Relaxed point defects in Bi5Ir2O12 (C2/m)

Each is one defect in a periodic cell, named by the atoms that it adds and removes. Nearby atoms may have rearranged, and its site needn't be the most stable one. Unless it was free, the lattice is the bulk crystal's, which may come from another functional.

One O vacancy (Bi20Ir8O47, net moment 0.5 μB), relaxed in r2SCAN:
75
Lattice="-4.2232 3.0742 -7.0393 -6.3425 -9.2277 0.0079 -2.1176 12.3041 7.0516" pbc="T T T"
Bi -6.986 0.154 -6.073
O -4.828 0 -4.829
Bi -8.78 -2.969 -4.663
O -4.811 3.082 -4.695
O -4.885 6.116 -4.728
O -7.07 1.429 -4.3
O -7.156 -1.442 -4.176
O -7.136 -4.731 -4.131
O -7.141 4.669 -4.075
Ir -5.27 -1.566 -3.58
Ir -5.238 1.534 -3.562
Ir -5.273 4.584 -3.484
Ir -5.287 7.691 -3.512
O -9.713 -1.652 -2.989
O -3.347 1.44 -2.975
O -9.76 1.606 -2.841
O -3.41 4.711 -2.819
Bi -8.106 -6.139 -2.374
O -5.614 -3.08 -2.357
Bi -8.137 -0.053 -2.374
O -5.666 -0.017 -2.364
O -5.678 3.047 -2.314
Bi -8.054 6.158 -2.323
O -5.623 9.204 -2.283
O -5.69 6.151 -2.249
Bi -3.512 0.064 -0.974
Bi -9.91 3.008 -0.999
Bi -3.567 6.053 -0.994
O -8.232 -1.404 -0.59
O -8.196 1.479 -0.573
O -1.912 1.647 -0.575
O -8.104 -4.547 -0.504
O -7.918 4.588 -0.515
O -8.037 7.683 -0.522
O -1.739 -1.341 -0.368
Bi -6.345 3.107 -0.054
Bi -6.247 9.246 0.049
Bi -6.32 -3.126 0.085
Bi -12.624 6.157 0.072
O -4.594 4.451 0.372
O -10.773 7.752 0.386
O -4.537 10.733 0.456
O -4.794 -4.593 0.643
O -4.485 -1.615 0.604
O -4.455 1.411 0.622
O -11.028 4.731 0.62
O -4.776 7.864 0.579
Bi -9.086 0.028 0.943
Bi -2.796 3.058 1.006
Bi -9.032 6.171 1.02
O -7.054 -3.087 2.317
O -6.999 -0.013 2.323
O -6.986 6.119 2.303
O -7.031 9.207 2.259
Bi -4.532 0.034 2.403
O -7.054 3.074 2.371
Bi -4.557 6.22 2.439
Bi -4.557 12.383 2.38
O -9.262 4.706 3.008
O -2.973 7.781 3.03
O -9.306 1.422 3.103
O -2.971 4.536 3.051
Ir -7.378 7.709 3.511
Ir -7.399 -1.563 3.561
Ir -7.369 1.545 3.573
Ir -7.381 4.587 3.578
O -5.436 7.65 3.939
O -5.467 10.817 3.993
O -5.485 1.455 4.076
O -5.499 4.777 4.214
Bi -3.93 9.304 4.522
O -7.75 -0.014 4.826
O -7.727 3.055 4.784
O -7.695 6.171 4.841
Bi -5.683 6.057 6.063
